Relaxed structures from a DFT study of interstitial Pd at the coherent twin boundary on (111) in Si (Fd-3m)

They can include metastable forms, forms that only their symmetry keeps from distorting, and reference structures, such as a clean host or a free molecule. Many lattices were held, and may come from another functional. Learned potentials proposed many of the starting structures, and made any amorphous part.

A periodic cell with the fault and a point defect at one site (1 Pd and 288 Si atoms), relaxed in r2SCAN:
289
Lattice="11.54 -6.6626 0 0 13.3252 0 0 0 37.7229" pbc="T T T"
Si 9.602 -3.325 2.307
Si 3.852 -0.005 2.321
Si 7.694 -0.001 2.331
Si 1.925 3.333 2.321
Si 5.787 3.337 2.307
Si 9.62 3.328 2.331
Si 0.001 6.658 2.331
Si 3.849 6.658 2.331
Si 7.696 6.661 2.331
Si 11.538 6.657 2.321
Si 1.925 9.973 2.307
Si 5.77 9.991 2.331
Si 11.523 -4.434 3.073
Si 5.772 -1.114 3.116
Si 9.616 -1.113 3.115
Si 3.867 2.229 3.073
Si 7.697 2.219 3.115
Si 1.925 5.55 3.116
Si 5.774 5.55 3.115
Si 9.618 5.549 3.116
Si 0.002 8.878 3.114
Si 3.848 8.878 3.115
Si 7.693 8.882 3.115
Si 1.925 12.19 3.074
Si 11.504 -4.424 5.416
Si 3.884 2.239 5.416
Si 1.924 12.169 5.416
Si 5.772 -1.114 5.472
Si 9.617 -1.113 5.472
Si 7.696 2.219 5.472
Si 5.772 5.55 5.472
Si 9.617 5.549 5.472
Si 1.925 5.55 5.472
Si 0.001 8.879 5.471
Si 3.848 8.879 5.472
Si 7.693 8.881 5.471
Si 1.925 1.107 6.009
Si 7.695 -2.224 6.261
Si 5.774 1.107 6.257
Si 9.618 1.107 6.259
Si 0.001 4.441 6.257
Si 3.848 4.441 6.257
Si 7.694 4.439 6.261
Si 1.925 7.771 6.261
Si 5.771 7.77 6.258
Si 9.615 7.769 6.257
Si -0.001 11.099 6.257
Si 3.85 11.1 6.257
Si 1.925 1.109 8.274
Si 9.618 -5.549 8.615
Si 7.691 -2.222 8.617
Si 11.537 -2.227 8.616
Si 5.77 1.113 8.616
Si 9.617 1.107 8.615
Si 3.852 4.435 8.616
Si 7.698 4.441 8.617
Si 1.924 7.767 8.617
Si 5.771 7.77 8.615
Si 0.006 11.099 8.615
Si 3.843 11.1 8.615
Si 0.019 0.008 9.332
Si 3.828 0.009 9.334
Si 1.924 3.305 9.335
Si 9.615 -3.332 9.406
Si 7.693 0 9.404
Si 5.774 3.331 9.406
Si 9.621 3.328 9.404
Si -0.001 6.657 9.405
Si 3.849 6.657 9.404
Si 7.695 6.663 9.404
Si 1.924 9.988 9.406
Si 5.768 9.991 9.405
Pd 1.918 1.097 10.593
Si 9.615 -3.332 11.779
Si 7.693 0.001 11.781
Si 1.924 3.305 11.85
Si 5.774 3.331 11.78
Si 9.621 3.328 11.781
Si -0.001 6.658 11.781
Si 3.849 6.658 11.781
Si 7.695 6.663 11.781
Si 1.924 9.989 11.779
Si 5.768 9.991 11.781
Si 0.019 0.008 11.852
Si 3.828 0.009 11.851
Si 9.617 -5.549 12.57
Si 7.691 -2.221 12.568
Si 11.537 -2.227 12.569
Si 5.77 1.114 12.569
Si 9.617 1.108 12.571
Si 3.851 4.436 12.569
Si 7.697 4.441 12.568
Si 1.924 7.767 12.568
Si 5.77 7.77 12.571
Si 0.005 11.1 12.57
Si 3.842 11.1 12.57
Si 1.924 1.109 12.911
Si 7.695 -2.223 14.924
Si 5.773 1.108 14.928
Si 9.618 1.108 14.927
Si 0.001 4.442 14.928
Si 3.848 4.442 14.928
Si 7.694 4.439 14.924
Si 11.539 4.438 14.928
Si 1.924 7.772 14.924
Si 5.771 7.771 14.927
Si 9.615 7.77 14.928
Si 3.849 11.101 14.928
Si 1.924 1.108 15.176
Si 5.772 -1.113 15.713
Si 9.616 -1.112 15.713
Si 7.695 2.219 15.713
Si 9.616 5.549 15.713
Si 1.924 5.551 15.713
Si 5.772 5.55 15.713
Si 0.001 8.88 15.714
Si 3.847 8.88 15.714
Si 7.693 8.882 15.714
Si 11.504 -4.423 15.769
Si 3.884 2.24 15.769
Si 1.924 12.17 15.769
Si 7.692 -4.442 18.071
Si 11.522 -4.433 18.112
Si 5.772 -1.113 18.069
Si 9.616 -1.112 18.071
Si 3.866 2.23 18.112
Si 7.696 2.22 18.071
Si 9.617 5.55 18.069
Si 1.924 5.551 18.069
Si 5.773 5.551 18.07
Si 0.001 8.879 18.071
Si 3.847 8.879 18.071
Si 1.924 12.191 18.112
Si 9.602 -3.324 18.878
Si 3.851 -0.004 18.864
Si 7.693 0 18.854
Si 1.924 3.334 18.864
Si 5.786 3.338 18.878
Si 9.619 3.329 18.854
Si 0 6.659 18.855
Si 3.848 6.659 18.854
Si 7.695 6.662 18.854
Si 11.537 6.658 18.864
Si 1.924 9.974 18.878
Si 5.769 9.992 18.855
Si 9.61 -3.329 21.226
Si 3.85 -0.003 21.216
Si 7.694 -0.001 21.21
Si 1.924 3.332 21.216
Si 5.779 3.334 21.226
Si 9.619 3.329 21.21
Si 0.001 6.66 21.21
Si 3.848 6.66 21.21
Si 7.695 6.662 21.21
Si 1.924 9.983 21.226
Si 5.77 9.992 21.21
Si -0.001 13.322 21.217
Si 7.688 -2.219 22.002
Si 1.924 1.109 21.995
Si 5.773 1.109 21.998
Si 9.617 1.108 21.993
Si -0.001 4.441 21.998
Si 3.849 4.441 21.998
Si 7.701 4.444 22.002
Si 1.924 7.763 22.002
Si 5.771 7.771 21.993
Si 9.615 7.772 21.998
Si 0.001 11.1 21.998
Si 3.848 11.1 21.998
Si 1.925 1.109 24.348
Si 9.618 1.109 24.347
Si 5.771 7.771 24.347
Si 7.691 -2.221 24.353
Si 5.772 1.108 24.351
Si 0.001 4.441 24.351
Si 3.848 4.441 24.351
Si 7.698 4.442 24.353
Si 1.925 7.767 24.353
Si 9.617 7.771 24.351
Si 0.001 11.102 24.351
Si 3.848 11.102 24.351
Si 5.769 -1.111 25.135
Si 9.617 -1.112 25.131
Si 0.001 2.219 25.13
Si 3.848 2.219 25.13
Si 7.695 2.219 25.131
Si 1.924 5.548 25.135
Si 5.772 5.551 25.131
Si 9.62 5.551 25.135
Si 0.001 8.88 25.131
Si 3.848 8.88 25.131
Si 7.693 8.882 25.131
Si 1.924 12.212 25.13
Si 7.695 -4.443 27.482
Si 1.925 -1.113 27.482
Si 5.771 -1.112 27.485
Si 9.618 -1.112 27.482
Si 0.002 2.219 27.482
Si 3.849 2.219 27.482
Si 7.695 2.219 27.482
Si 1.925 5.549 27.485
Si 5.772 5.55 27.482
Si 9.619 5.551 27.485
Si 0.002 8.881 27.482
Si 3.849 8.881 27.482
Si 9.618 -3.333 28.268
Si 0.003 -0.001 28.269
Si 3.847 -0.001 28.268
Si 7.695 -0.002 28.268
Si 1.925 3.328 28.268
Si 5.772 3.329 28.268
Si 9.619 3.329 28.268
Si 0.001 6.66 28.269
Si 3.849 6.66 28.268
Si 7.695 6.661 28.268
Si 1.925 9.992 28.268
Si 5.771 9.992 28.269
Si 9.618 -3.333 30.64
Si 0.003 -0.002 30.64
Si 3.847 -0.002 30.64
Si 7.695 -0.002 30.64
Si 1.925 3.328 30.64
Si 5.772 3.329 30.641
Si 9.619 3.329 30.64
Si 0.001 6.66 30.64
Si 3.849 6.66 30.64
Si 7.695 6.661 30.64
Si 1.925 9.992 30.64
Si 5.771 9.992 30.64
Si 7.695 -4.444 31.426
Si 1.925 -1.113 31.426
Si 5.771 -1.112 31.423
Si 9.618 -1.112 31.426
Si 0.002 2.219 31.426
Si 3.849 2.219 31.426
Si 7.696 2.219 31.426
Si 1.925 5.549 31.423
Si 5.772 5.55 31.426
Si 9.619 5.551 31.423
Si 0.002 8.881 31.426
Si 3.848 8.881 31.426
Si 5.77 -1.112 33.773
Si 9.617 -1.113 33.777
Si 0.001 2.218 33.778
Si 3.849 2.218 33.778
Si 7.696 2.219 33.777
Si 1.925 5.547 33.773
Si 5.773 5.55 33.777
Si 9.62 5.551 33.773
Si 0.002 8.88 33.777
Si 3.848 8.88 33.777
Si 7.694 8.881 33.777
Si 1.925 12.212 33.778
Si 7.692 -2.222 34.555
Si 1.925 1.108 34.56
Si 5.773 1.108 34.558
Si 9.619 1.108 34.561
Si 0.001 4.44 34.558
Si 3.849 4.44 34.558
Si 7.699 4.441 34.555
Si 1.925 7.766 34.555
Si 5.772 7.77 34.561
Si 9.618 7.77 34.558
Si 0.001 11.101 34.558
Si 3.849 11.101 34.558
Si 7.688 -2.22 36.906
Si 1.925 1.107 36.914
Si 5.774 1.108 36.91
Si 9.618 1.107 36.915
Si 0 4.44 36.91
Si 3.85 4.44 36.91
Si 7.702 4.443 36.906
Si 1.925 7.762 36.906
Si 5.772 7.77 36.915
Si 9.616 7.771 36.91
Si 0.001 11.099 36.91
Si 3.849 11.099 36.91
Si 9.61 -3.33 37.682
Si 3.851 -0.004 37.692
Si 7.695 -0.002 37.698
Si 1.925 3.331 37.692
Si 5.78 3.333 37.682
Si 9.619 3.328 37.698
Si 0.001 6.659 37.698
Si 3.849 6.659 37.698
Si 7.696 6.66 37.698
Si 1.925 9.982 37.682
Si 5.771 9.991 37.698
Si 0 13.321 37.692

A periodic cell with the fault and a point defect at one site (1 Pd and 288 Si atoms), relaxed in r2SCAN:
289
Lattice="11.54 -6.6626 0 0 13.3252 0 0 0 37.7229" pbc="T T T"
Si 5.766 3.33 -0.004
Si 5.77 -3.332 2.347
Si 9.616 -3.332 2.349
Si 0 0.001 2.342
Si 3.844 0.001 2.342
Si 7.693 -0.001 2.347
Si 11.538 0.001 2.347
Si 1.922 3.329 2.342
Si 5.767 3.331 2.35
Si 9.614 3.33 2.347
Si 3.845 6.664 2.347
Si 7.69 6.662 2.347
Si 1.922 9.995 2.349
Si 7.692 -4.442 3.132
Si 1.922 -1.109 3.13
Si 5.768 -1.11 3.127
Si 9.616 -1.111 3.131
Si 0 2.22 3.13
Si 3.844 2.22 3.13
Si 7.692 2.22 3.132
Si 11.538 2.222 3.132
Si 1.922 5.551 3.128
Si 5.768 5.552 3.132
Si 9.616 5.553 3.127
Si 3.846 8.884 3.132
Si 7.692 -4.442 5.485
Si 1.922 -1.11 5.484
Si 5.768 -1.11 5.483
Si 9.615 -1.11 5.485
Si -0.001 2.22 5.484
Si 3.844 2.22 5.484
Si 7.692 2.22 5.485
Si 11.538 2.221 5.485
Si 1.922 5.551 5.483
Si 5.768 5.552 5.485
Si 9.616 5.552 5.482
Si 3.845 8.884 5.485
Si 9.616 -5.552 6.267
Si 3.845 -2.22 6.267
Si 7.691 -2.221 6.267
Si 1.922 1.11 6.269
Si 5.768 1.11 6.267
Si 9.615 1.11 6.268
Si -0.001 4.441 6.267
Si 3.845 4.441 6.267
Si 7.692 4.442 6.267
Si 11.539 4.442 6.267
Si 1.922 7.772 6.267
Si 5.768 7.773 6.269
Si 9.615 -5.552 8.62
Si 3.845 -2.221 8.62
Si 7.691 -2.221 8.619
Si 11.538 -2.221 8.62
Si 1.921 1.111 8.621
Si 5.768 1.111 8.62
Si 9.615 1.111 8.62
Si 3.845 4.442 8.62
Si 7.692 4.442 8.619
Si 11.538 4.442 8.62
Si 1.921 7.773 8.619
Si 5.768 7.773 8.621
Si 11.538 -6.662 9.408
Si 5.768 -3.331 9.407
Si 9.615 -3.331 9.406
Si 3.845 0 9.407
Si 7.692 0 9.407
Si 11.538 0 9.407
Si 1.922 3.332 9.407
Si 5.769 3.332 9.407
Si 9.615 3.332 9.407
Si 3.845 6.663 9.407
Si 7.692 6.663 9.407
Si 1.922 9.994 9.406
Si 11.538 -6.662 11.78
Si 5.768 -3.33 11.78
Si 9.615 -3.331 11.78
Si 3.845 0.001 11.78
Si 7.692 0.001 11.78
Si 11.538 0.001 11.78
Si 1.922 3.332 11.78
Si 5.768 3.332 11.78
Si 9.615 3.332 11.78
Si 3.845 6.663 11.78
Si 7.692 6.663 11.78
Si 1.922 9.994 11.78
Si 9.615 -5.551 12.567
Si 3.845 -2.22 12.567
Si 7.691 -2.22 12.567
Si 11.538 -2.22 12.567
Si 1.921 1.111 12.566
Si 5.768 1.111 12.567
Si 9.615 1.111 12.567
Si 3.845 4.442 12.567
Si 7.692 4.442 12.567
Si 11.538 4.442 12.567
Si 1.922 7.774 12.567
Si 5.768 7.774 12.567
Si 9.615 -5.551 14.92
Si 3.845 -2.219 14.92
Si 7.692 -2.219 14.92
Si 11.538 -2.219 14.92
Si 1.922 1.112 14.918
Si 5.768 1.112 14.92
Si 9.615 1.112 14.919
Si 3.845 4.443 14.92
Si 7.692 4.443 14.92
Si 11.538 4.443 14.92
Si 1.922 7.774 14.92
Si 5.768 7.775 14.919
Si 7.691 -4.44 15.703
Si 11.539 -4.441 15.702
Si 1.922 -1.108 15.702
Si 5.768 -1.109 15.703
Si 9.615 -1.109 15.703
Si 3.844 2.222 15.702
Si 7.692 2.222 15.703
Si 11.538 2.222 15.703
Si 1.922 5.553 15.703
Si 5.768 5.554 15.703
Si 9.615 5.554 15.703
Si 3.845 8.885 15.703
Si 7.692 -4.44 18.057
Si 1.922 -1.107 18.056
Si 5.768 -1.108 18.058
Si 9.615 -1.108 18.057
Si -0.001 2.222 18.056
Si 3.844 2.222 18.056
Si 7.692 2.223 18.057
Si 11.538 2.223 18.057
Si 1.922 5.554 18.058
Si 5.768 5.554 18.057
Si 9.615 5.555 18.058
Si 3.845 8.885 18.057
Si 11.539 -6.66 18.842
Si 5.768 -3.329 18.841
Si 9.616 -3.33 18.839
Si 3.845 0.002 18.842
Si 7.691 0.002 18.841
Si 11.538 0.002 18.841
Si 1.922 3.333 18.842
Si 5.767 3.333 18.839
Si 9.615 3.334 18.841
Si 3.845 6.664 18.841
Si 7.692 6.665 18.841
Si 1.921 9.997 18.839
Si 5.768 -3.328 21.196
Si 9.617 -3.33 21.192
Si -0.001 0.003 21.197
Si 3.845 0.003 21.197
Si 7.692 0.002 21.196
Si 11.539 0.002 21.196
Si 1.922 3.333 21.197
Si 5.766 3.332 21.192
Si 9.615 3.334 21.196
Si 3.845 6.665 21.196
Si 7.692 6.665 21.196
Si 1.922 9.999 21.192
Si 9.616 -5.549 21.981
Si 3.844 -2.218 21.981
Si 7.695 -2.221 21.975
Si 11.538 -2.219 21.981
Si 1.922 1.113 21.984
Si 5.768 1.113 21.981
Si 9.615 1.113 21.978
Si 3.845 4.443 21.981
Si 7.688 4.442 21.975
Si 1.922 7.779 21.975
Si 5.768 7.775 21.978
Si -0.001 11.107 21.981
Si 9.616 -5.549 24.336
Si 3.845 -2.217 24.336
Si 7.699 -2.222 24.328
Si 1.922 1.113 24.34
Si 5.768 1.113 24.336
Si 9.615 1.113 24.332
Si -0.001 4.443 24.336
Si 3.845 4.443 24.336
Si 7.685 4.44 24.327
Si 1.922 7.784 24.328
Si 5.768 7.776 24.332
Si 0 11.108 24.336
Si 7.691 -4.442 25.118
Si 1.922 -1.107 25.128
Si 5.777 -1.113 25.104
Si 9.617 -1.107 25.118
Si 0 2.223 25.128
Si 3.844 2.223 25.127
Si 7.692 2.221 25.118
Si 11.536 2.224 25.118
Si 9.607 5.55 25.103
Si 1.922 5.564 25.104
Si 5.767 5.556 25.118
Si 3.847 8.887 25.118
Si 9.599 5.545 27.45
Si 1.923 -1.103 27.482
Si 5.786 -1.118 27.45
Si 9.618 -1.105 27.471
Si 0.003 2.221 27.482
Si 3.842 2.221 27.482
Si 7.694 2.22 27.471
Si 11.536 2.224 27.471
Si 1.923 5.574 27.45
Si 5.766 5.558 27.471
Si 3.85 8.887 27.471
Si 7.692 8.883 27.471
Si 9.615 -3.328 28.25
Si 5.77 3.334 28.249
Si 1.923 9.995 28.25
Si 5.773 -3.328 28.262
Si 3.874 -0.014 28.256
Si 7.694 -0.001 28.262
Si 9.612 3.334 28.262
Si 1.923 3.366 28.255
Si 11.511 6.649 28.255
Si 0.001 6.668 28.262
Si 3.844 6.668 28.262
Si 7.691 6.662 28.262
Pd 1.921 1.111 30.546
Si 9.591 -3.316 30.618
Si 3.972 -0.071 30.634
Si 7.71 0.004 30.639
Si 11.53 0.015 30.639
Si 5.793 3.347 30.618
Si 9.609 3.319 30.639
Si 1.923 3.479 30.633
Si 11.412 6.592 30.633
Si 3.856 6.679 30.639
Si 7.676 6.666 30.639
Si 1.922 9.968 30.618
Si 5.776 9.982 30.639
Si 11.475 -4.402 31.449
Si 9.622 -1.108 31.429
Si 7.691 2.218 31.429
Si 11.535 2.227 31.429
Si 3.91 2.26 31.449
Si 5.764 5.556 31.429
Si 3.849 8.891 31.429
Si 7.694 8.88 31.429
Si 1.923 12.142 31.45
Si 5.841 -1.148 31.469
Si 9.546 5.514 31.469
Si 1.924 5.636 31.469
Si 7.692 -4.441 33.785
Si 11.528 -4.434 33.792
Si 5.775 -1.113 33.814
Si 9.616 -1.109 33.785
Si 3.857 2.229 33.792
Si 7.693 2.221 33.785
Si 11.538 2.222 33.785
Si 9.61 5.55 33.815
Si 1.922 5.56 33.814
Si 5.769 5.554 33.785
Si 3.846 8.885 33.785
Si 1.922 12.203 33.792
Si 9.612 -5.548 34.581
Si 7.7 -2.224 34.581
Si 11.535 -2.218 34.581
Si 1.923 1.112 34.55
Si 5.773 1.114 34.581
Si 9.616 1.111 34.571
Si 3.85 4.445 34.581
Si 7.685 4.438 34.582
Si 1.922 7.783 34.581
Si 5.769 7.774 34.571
Si -0.001 11.101 34.581
Si 3.846 11.101 34.581
Si 3.848 -2.222 36.934
Si 7.696 -2.223 36.935
Si 11.538 -2.218 36.934
Si 1.922 1.111 36.911
Si 5.772 1.11 36.934
Si 9.615 1.111 36.927
Si 3.846 4.445 36.934
Si 7.688 4.44 36.935
Si 11.536 4.44 36.934
Si 1.922 7.779 36.935
Si 5.768 7.773 36.927
Si 9.612 7.772 36.934
Si 5.771 -3.332 37.716
Si 9.618 -3.332 37.719
Si 0.001 0.002 37.709
Si 3.844 0.002 37.709
Si 7.695 -0.001 37.716
Si 11.539 0.003 37.716
Si 1.922 3.33 37.709
Si 9.613 3.33 37.716
Si 3.846 6.666 37.716
Si 7.689 6.662 37.716
Si 1.922 9.997 37.719

A periodic cell with the fault and a point defect at one site (1 Pd and 288 Si atoms), relaxed in r2SCAN:
289
Lattice="11.54 -6.6626 0 0 13.3252 0 0 0 37.7229" pbc="T T T"
Si 5.771 -3.332 2.337
Si 9.616 -3.33 2.337
Si 0 0.001 2.34
Si 3.847 -0.018 2.316
Si 7.694 0 2.34
Si 1.907 3.342 2.316
Si 5.787 3.342 2.316
Si 9.618 3.333 2.337
Si -0.001 6.664 2.337
Si 3.847 6.664 2.34
Si 7.695 6.664 2.337
Si 1.924 9.994 2.337
Si 3.847 2.222 3.02
Si 7.694 -4.441 3.124
Si 11.538 -4.441 3.124
Si 5.771 -1.112 3.124
Si 9.618 -1.11 3.125
Si 7.696 2.222 3.124
Si 1.923 5.555 3.124
Si 5.772 5.555 3.124
Si 9.617 5.553 3.125
Si 0 8.884 3.124
Si 3.847 8.885 3.125
Si 1.923 12.214 3.124
Si 3.845 2.222 5.334
Si 7.694 -4.441 5.48
Si 11.536 -4.437 5.481
Si 5.768 -1.115 5.481
Si 9.616 -1.109 5.482
Si 7.696 2.226 5.481
Si 1.918 5.554 5.481
Si 5.775 5.554 5.481
Si 9.617 5.553 5.482
Si 0 8.884 5.48
Si 3.847 8.884 5.482
Si 1.925 12.211 5.481
Si 1.915 1.107 6.244
Si 5.778 1.106 6.245
Si 3.847 4.453 6.244
Si 9.616 -5.551 6.265
Si 3.847 -2.221 6.268
Si 7.694 -2.221 6.265
Si 11.538 -2.219 6.268
Si 9.618 1.112 6.265
Si 7.695 4.443 6.268
Si 1.923 7.775 6.265
Si 5.771 7.776 6.265
Si -0.001 11.104 6.265
Pd 3.854 2.222 7.742
Si 7.701 -2.232 8.62
Si 11.536 -2.218 8.621
Si 9.632 1.112 8.62
Si 7.696 4.444 8.621
Si 11.533 4.43 8.62
Si 1.917 7.785 8.62
Si 5.779 7.787 8.62
Si 9.604 7.773 8.62
Si 3.846 11.102 8.621
Si 1.856 1.074 8.656
Si 5.841 1.07 8.658
Si 3.845 4.523 8.657
Si 5.773 -3.324 9.414
Si 9.62 -3.337 9.414
Si 3.848 -0.015 9.431
Si 7.745 -0.028 9.432
Si 1.909 3.342 9.431
Si 5.784 3.34 9.431
Si 9.613 3.327 9.413
Si 11.492 6.635 9.432
Si 0.008 6.663 9.414
Si 3.849 6.722 9.432
Si 7.688 6.663 9.413
Si 1.921 10 9.413
Si 5.771 -3.327 11.789
Si 9.62 -3.332 11.789
Si 3.847 0.004 11.801
Si 7.701 -0.003 11.802
Si 1.926 3.332 11.801
Si 5.768 3.331 11.801
Si 9.616 3.331 11.789
Si 0.003 6.663 11.789
Si 3.848 6.672 11.802
Si 7.692 6.663 11.788
Si 11.534 6.66 11.802
Si 1.924 9.998 11.788
Si 9.613 -5.551 12.581
Si 3.847 -2.219 12.579
Si 7.697 -2.224 12.582
Si 1.921 1.111 12.582
Si 5.773 1.11 12.581
Si 9.622 1.112 12.582
Si 0.001 4.443 12.58
Si 3.847 4.446 12.582
Si 7.693 4.443 12.579
Si 11.538 4.438 12.581
Si 1.921 7.779 12.581
Si 5.774 7.779 12.581
Si 9.617 -5.55 14.934
Si 3.848 -2.221 14.932
Si 7.695 -2.221 14.934
Si 1.923 1.111 14.933
Si 5.774 1.111 14.933
Si 9.62 1.113 14.934
Si 0 4.445 14.932
Si 3.848 4.446 14.933
Si 7.696 4.444 14.932
Si 1.924 7.776 14.934
Si 5.773 7.776 14.934
Si 0.001 11.104 14.934
Si 7.695 -4.44 15.72
Si 1.925 -1.11 15.716
Si 5.771 -1.11 15.716
Si 9.618 -1.108 15.717
Si 0 2.223 15.716
Si 3.848 2.223 15.712
Si 7.696 2.223 15.716
Si 1.924 5.555 15.716
Si 5.773 5.555 15.715
Si 9.618 5.554 15.716
Si 0.001 8.885 15.72
Si 3.848 8.885 15.716
Si 7.695 -4.439 18.073
Si 1.925 -1.109 18.07
Si 5.771 -1.109 18.07
Si 9.618 -1.108 18.071
Si 0.001 2.224 18.07
Si 3.848 2.223 18.067
Si 7.695 2.224 18.07
Si 1.924 5.555 18.07
Si 5.772 5.555 18.07
Si 9.619 5.555 18.071
Si 0.002 8.886 18.073
Si 3.848 8.885 18.071
Si 5.771 -3.329 18.855
Si 9.618 -3.329 18.855
Si 0.002 0.003 18.854
Si 3.848 0.002 18.852
Si 7.694 0.002 18.854
Si 1.925 3.333 18.853
Si 5.771 3.333 18.853
Si 9.618 3.334 18.855
Si 0.001 6.665 18.855
Si 3.848 6.664 18.853
Si 7.695 6.665 18.855
Si 1.925 9.996 18.855
Si 5.771 -3.329 21.209
Si 9.618 -3.329 21.209
Si 0.001 0.003 21.208
Si 3.848 0.003 21.207
Si 7.694 0.003 21.208
Si 1.925 3.334 21.207
Si 5.771 3.334 21.207
Si 9.618 3.334 21.209
Si 0.001 6.665 21.209
Si 3.848 6.665 21.208
Si 7.695 6.665 21.209
Si 1.925 9.996 21.209
Si 9.618 -5.55 21.992
Si 3.848 -2.218 21.992
Si 7.694 -2.218 21.992
Si 1.925 1.113 21.992
Si 5.771 1.113 21.992
Si 9.617 1.113 21.992
Si 0.001 4.444 21.992
Si 3.848 4.444 21.992
Si 7.694 4.444 21.992
Si 1.925 7.775 21.992
Si 5.771 7.775 21.992
Si 0.001 11.107 21.992
Si 9.618 -5.55 24.346
Si 3.847 -2.218 24.346
Si 7.694 -2.218 24.346
Si 1.924 1.113 24.346
Si 5.771 1.113 24.346
Si 9.617 1.113 24.346
Si 0.001 4.444 24.346
Si 3.848 4.444 24.346
Si 7.694 4.444 24.346
Si 1.924 7.775 24.346
Si 5.771 7.775 24.346
Si 0.001 11.107 24.346
Si 7.694 -4.439 25.129
Si 1.924 -1.108 25.129
Si 5.77 -1.108 25.129
Si 9.617 -1.108 25.129
Si 0.001 2.223 25.129
Si 3.847 2.223 25.129
Si 7.694 2.223 25.129
Si 1.924 5.554 25.129
Si 5.771 5.554 25.129
Si 9.617 5.555 25.129
Si 0.001 8.886 25.129
Si 3.847 8.886 25.129
Si 7.694 -4.439 27.481
Si 1.924 -1.108 27.481
Si 5.77 -1.108 27.481
Si 9.617 -1.108 27.481
Si 0.001 2.223 27.481
Si 3.847 2.223 27.481
Si 7.694 2.223 27.481
Si 1.924 5.554 27.481
Si 5.771 5.554 27.481
Si 9.617 5.555 27.481
Si 0.001 8.886 27.481
Si 3.847 8.886 27.481
Si 5.771 -3.329 28.268
Si 9.617 -3.329 28.268
Si 0.001 0.002 28.267
Si 3.847 0.002 28.268
Si 7.693 0.002 28.267
Si 1.924 3.334 28.268
Si 5.77 3.333 28.269
Si 9.617 3.334 28.268
Si 0 6.665 28.268
Si 3.847 6.665 28.267
Si 7.694 6.665 28.268
Si 1.924 9.996 28.268
Si 5.77 -3.33 30.642
Si 9.617 -3.329 30.641
Si 0.001 0.002 30.64
Si 3.847 0.002 30.641
Si 7.693 0.002 30.64
Si 1.924 3.333 30.641
Si 5.77 3.333 30.642
Si 9.617 3.333 30.641
Si 0 6.665 30.642
Si 3.847 6.664 30.64
Si 7.694 6.665 30.641
Si 1.924 9.995 30.641
Si 7.694 -4.44 31.429
Si 1.924 -1.109 31.428
Si 5.771 -1.109 31.428
Si 9.616 -1.108 31.427
Si 0 2.223 31.428
Si 3.847 2.223 31.429
Si 7.694 2.223 31.428
Si 1.924 5.554 31.428
Si 5.771 5.554 31.428
Si 9.619 5.555 31.427
Si 0 8.885 31.429
Si 3.847 8.884 31.427
Si 7.694 -4.44 33.782
Si 1.924 -1.11 33.78
Si 5.77 -1.11 33.78
Si 9.614 -1.108 33.778
Si 0 2.223 33.78
Si 3.847 2.222 33.782
Si 7.694 2.223 33.78
Si 1.923 5.554 33.78
Si 5.771 5.554 33.78
Si 9.62 5.555 33.778
Si 0 8.885 33.782
Si 3.847 8.882 33.778
Si 9.618 -5.55 34.565
Si 7.693 -2.219 34.565
Si 11.537 -2.218 34.559
Si 1.923 1.111 34.563
Si 5.771 1.111 34.563
Si 9.617 1.112 34.565
Si 3.847 4.444 34.563
Si 7.697 4.445 34.559
Si 1.924 7.774 34.565
Si 5.771 7.774 34.565
Si 0.001 11.106 34.565
Si 3.847 11.102 34.559
Si 9.618 -5.55 36.92
Si 7.693 -2.22 36.92
Si 11.534 -2.216 36.911
Si 1.922 1.11 36.917
Si 5.772 1.111 36.917
Si 9.616 1.112 36.92
Si 3.847 4.445 36.917
Si 7.7 4.447 36.911
Si 1.923 7.773 36.92
Si 5.771 7.773 36.92
Si 0.001 11.106 36.92
Si 3.847 11.098 36.911
Si 5.771 -3.331 37.705
Si 9.616 -3.329 37.704
Si 0.001 0.001 37.707
Si 3.847 -0.008 37.689
Si 7.694 0.001 37.707
Si 1.917 3.337 37.689
Si 5.778 3.337 37.689
Si 9.618 3.333 37.704
Si -0.001 6.664 37.704
Si 3.847 6.664 37.706
Si 7.695 6.665 37.705
Si 1.924 9.994 37.704
